Relaxed structures: P-4m2 AlGaAs2(100) [zincblende (110)] on Fddd Sc2Se3(001)

2 cells of AlGaAs2(100) on 1 of Sc2Se3(001), with [01-1] along [110]; the film is strained by −3.8% and −4.4% in the plane and +2.8% along its normal. The learned potential PET-MAD placed the film on the substrate, for up to three pairs of terminations. DFT then relaxed up to 6 Å on each side of the interface, with the rest of the substrate held and the rest of the film rigid, and the same atoms of each slab alone.

The interface (12 Al, 24 As, 12 Ga, 16 Sc and 24 Se atoms), relaxed in r2SCAN+rVV10:
88
Lattice="6.6451 0 0 2.197 6.2713 0 0 0 60.48" pbc="T T F"
Se 2.344 1.654 7.249
Se 6.494 4.615 7.246
Sc 4.418 3.141 7.62
Sc 3.322 0.005 9.114
Sc 7.741 3.138 9.105
Se 5.552 1.521 9.254
Se 3.286 4.755 9.257
Se 2.226 1.606 11.064
Se 6.619 4.666 11.064
Sc 4.42 3.136 11.157
Se 5.53 1.603 13.036
Sc 1.099 3.136 13.013
Se 3.312 4.668 13.036
Sc 0 0 14.896
Se 2.2 1.583 14.923
Sc 4.421 3.136 14.95
Se 6.643 4.688 14.923
Se 5.566 1.554 16.81
Sc 1.099 3.136 16.833
Se 3.276 4.718 16.81
Sc 0 0 18.764
Se 2.178 1.582 18.787
Se 6.664 4.689 18.787
Sc 3.322 0 20.647
Se 5.544 1.552 20.674
Sc 1.099 3.136 20.701
Se 3.298 4.719 20.674
Sc 0 0 22.584
Se 2.213 1.532 22.56
Se 6.629 4.739 22.56
Se 5.52 1.545 24.523
Se 3.307 4.739 24.537
Sc 5.509 6.269 24.502
Sc 6.616 0.013 26.419
Se 2.219 1.572 26.38
Sc 4.417 3.113 26.392
Se 6.609 4.706 26.382
Se 5.562 1.611 28.298
Se 3.353 4.728 28.256
Sc 5.503 6.269 28.263
As 2.42 1.654 30.28
As 6.778 4.894 30.28
Al 2.378 4.051 30.396
Al 4.75 1.029 30.623
Ga 1.504 0.988 32.419
Ga 5.842 4.25 32.418
As 3.527 4.869 32.4
As 5.915 1.854 32.52
Al 4.782 1.051 34.513
As 2.51 1.772 34.499
Al 2.528 4.163 34.498
As 6.911 4.939 34.499
Ga 1.441 1.04 36.559
As 5.819 1.79 36.558
Ga 5.862 4.176 36.559
As 3.595 4.926 36.558
Al 4.776 1.033 38.612
As 2.515 1.783 38.612
Al 2.552 4.169 38.612
As 6.936 4.919 38.612
Ga 1.441 1.04 40.666
As 5.819 1.79 40.665
Ga 5.862 4.176 40.666
As 3.595 4.926 40.665
Al 4.776 1.033 42.719
As 2.515 1.783 42.719
Al 2.552 4.169 42.719
As 6.936 4.919 42.719
Ga 1.441 1.04 44.773
As 5.819 1.79 44.772
Ga 5.862 4.176 44.773
As 3.595 4.926 44.772
Al 4.776 1.033 46.826
As 2.515 1.783 46.826
Al 2.552 4.169 46.826
As 6.936 4.919 46.826
Ga 1.431 1.013 48.845
Ga 5.852 4.149 48.845
As 5.796 1.753 48.911
As 3.572 4.889 48.911
As 2.515 1.778 50.881
As 6.936 4.913 50.881
Al 4.789 1.033 51.05
Al 2.565 4.169 51.05
Ga 1.092 0.774 52.524
Ga 5.513 3.909 52.524
As 5.664 1.658 53.264
As 3.44 4.794 53.264

The strained slab of P-4m2 AlGaAs2(100) [zincblende (110)] alone (12 Al, 24 As and 12 Ga atoms), relaxed in r2SCAN+rVV10:
48
Lattice="6.6451 0 0 2.197 6.2713 0 0 0 38.4" pbc="T T F"
As 2.313 1.659 7.615
As 6.734 4.795 7.615
Al 4.412 0.791 8.312
Al 2.188 3.927 8.312
Ga 1.461 1.054 9.854
Ga 5.882 4.189 9.854
As 5.818 1.787 9.984
As 3.594 4.923 9.984
Al 4.753 1.032 12.036
As 2.478 1.776 11.984
Al 2.529 4.168 12.036
As 6.9 4.911 11.984
Ga 1.436 1.041 14.069
As 5.815 1.791 14.068
Ga 5.857 4.177 14.069
As 3.591 4.927 14.068
Al 4.771 1.034 16.122
As 2.51 1.784 16.122
Al 2.547 4.17 16.122
As 6.931 4.92 16.122
Ga 1.436 1.041 18.176
As 5.815 1.791 18.175
Ga 5.857 4.177 18.176
As 3.591 4.927 18.175
Al 4.771 1.034 20.229
As 2.51 1.784 20.229
Al 2.547 4.17 20.229
As 6.931 4.92 20.229
Ga 1.436 1.041 22.283
As 5.815 1.791 22.282
Ga 5.857 4.177 22.283
As 3.591 4.927 22.282
Al 4.771 1.034 24.336
As 2.51 1.784 24.336
Al 2.547 4.17 24.336
As 6.931 4.92 24.336
Ga 1.426 1.014 26.355
As 5.792 1.754 26.421
Ga 5.847 4.15 26.355
As 3.568 4.89 26.421
As 2.511 1.779 28.391
As 6.932 4.914 28.391
Al 4.784 1.034 28.56
Al 2.56 4.17 28.56
Ga 1.087 0.775 30.034
Ga 5.508 3.91 30.034
As 5.659 1.659 30.774
As 3.435 4.795 30.774

The interface (12 Al, 24 As, 12 Ga, 16 Sc and 24 Se atoms), relaxed in r2SCAN+rVV10:
88
Lattice="6.6451 0 0 2.197 6.2713 0 0 0 60.48" pbc="T T F"
Se 2.344 1.654 7.253
Se 6.494 4.615 7.251
Sc 4.418 3.141 7.624
Sc 3.322 0.005 9.119
Sc 7.741 3.138 9.109
Se 5.552 1.521 9.259
Se 3.286 4.755 9.261
Se 2.226 1.606 11.069
Se 6.619 4.666 11.069
Sc 4.42 3.136 11.161
Se 5.53 1.603 13.041
Sc 1.099 3.136 13.017
Se 3.312 4.668 13.041
Sc 0 0 14.9
Se 2.2 1.583 14.927
Se 6.643 4.688 14.927
Sc 4.421 3.136 14.954
Se 5.566 1.554 16.814
Sc 1.099 3.136 16.837
Se 3.276 4.718 16.814
Sc 0 0 18.768
Se 2.178 1.582 18.791
Se 6.664 4.689 18.791
Sc 3.322 0 20.651
Se 5.544 1.552 20.678
Sc 1.099 3.136 20.705
Se 3.298 4.719 20.678
Sc 0 0 22.588
Se 2.213 1.532 22.565
Se 6.629 4.739 22.565
Se 5.522 1.543 24.528
Se 3.31 4.74 24.542
Sc 5.512 6.27 24.5
Sc 6.621 0.013 26.432
Se 2.219 1.578 26.375
Sc 4.42 3.115 26.408
Se 6.616 4.701 26.375
Sc 3.333 0.014 28.23
Se 5.557 1.605 28.31
Se 3.372 4.739 28.269
As 2.345 1.618 30.252
As 6.724 4.829 30.252
Ga 2.331 4.013 30.409
Ga 4.641 0.947 30.695
Al 1.446 0.955 32.394
Al 5.796 4.199 32.393
As 3.49 4.838 32.401
As 5.861 1.811 32.532
Ga 4.718 0.999 34.519
As 2.443 1.722 34.482
Ga 2.473 4.118 34.492
As 6.848 4.884 34.482
Al 1.393 0.993 36.549
As 5.776 1.744 36.549
Al 5.814 4.129 36.549
As 3.552 4.88 36.549
Ga 4.703 1.001 38.604
As 2.436 1.75 38.602
Ga 2.479 4.136 38.604
As 6.857 4.886 38.602
Al 1.393 0.993 40.656
As 5.776 1.744 40.656
Al 5.814 4.129 40.656
As 3.552 4.88 40.656
Ga 4.703 1.001 42.711
As 2.436 1.75 42.709
Ga 2.479 4.136 42.711
As 6.857 4.886 42.709
Al 1.393 0.993 44.764
As 5.776 1.744 44.763
Al 5.814 4.129 44.764
As 3.552 4.88 44.763
Ga 4.703 1.001 46.818
As 2.436 1.75 46.816
Ga 2.479 4.136 46.818
As 6.857 4.886 46.816
Al 1.376 0.993 48.845
Al 5.797 4.128 48.845
As 5.753 1.741 48.89
As 3.529 4.876 48.89
As 2.441 1.74 50.889
As 6.862 4.876 50.889
Ga 4.729 1.006 51.023
Ga 2.505 4.141 51.023
Al 1.028 0.746 52.559
Al 5.449 3.882 52.559
As 5.579 1.616 53.259
As 3.355 4.752 53.259

The strained slab of P-4m2 AlGaAs2(100) [zincblende (110)] alone (12 Al, 24 As and 12 Ga atoms), relaxed in r2SCAN+rVV10:
48
Lattice="6.6451 0 0 2.197 6.2713 0 0 0 38.4" pbc="T T F"
As 2.282 1.632 7.62
As 6.702 4.767 7.619
Ga 4.366 0.753 8.351
Ga 2.142 3.889 8.351
Al 1.407 1.01 9.838
Al 5.828 4.146 9.838
As 5.776 1.752 10.004
As 3.552 4.888 10.004
Ga 4.692 0.984 12.044
As 2.414 1.725 11.972
Ga 2.468 4.12 12.044
As 6.835 4.86 11.972
Al 1.392 0.999 14.064
As 5.776 1.749 14.064
Al 5.813 4.134 14.064
As 3.552 4.885 14.064
Ga 4.702 1.006 16.118
As 2.436 1.756 16.117
Ga 2.478 4.142 16.118
As 6.857 4.891 16.117
Al 1.392 0.999 18.171
As 5.776 1.749 18.171
Al 5.813 4.134 18.171
As 3.552 4.885 18.171
Ga 4.702 1.006 20.225
As 2.436 1.756 20.224
Ga 2.478 4.142 20.225
As 6.857 4.891 20.224
Al 1.392 0.999 22.278
As 5.776 1.749 22.278
Al 5.813 4.134 22.278
As 3.552 4.885 22.278
Ga 4.702 1.006 24.332
As 2.436 1.756 24.331
Ga 2.478 4.142 24.332
As 6.857 4.891 24.331
Al 1.376 0.998 26.36
As 5.753 1.746 26.404
Al 5.797 4.134 26.36
As 3.529 4.881 26.404
As 2.44 1.745 28.404
As 6.861 4.881 28.404
Ga 4.728 1.011 28.538
Ga 2.504 4.147 28.538
Al 1.028 0.752 30.073
Al 5.449 3.887 30.073
As 5.579 1.621 30.774
As 3.355 4.757 30.774
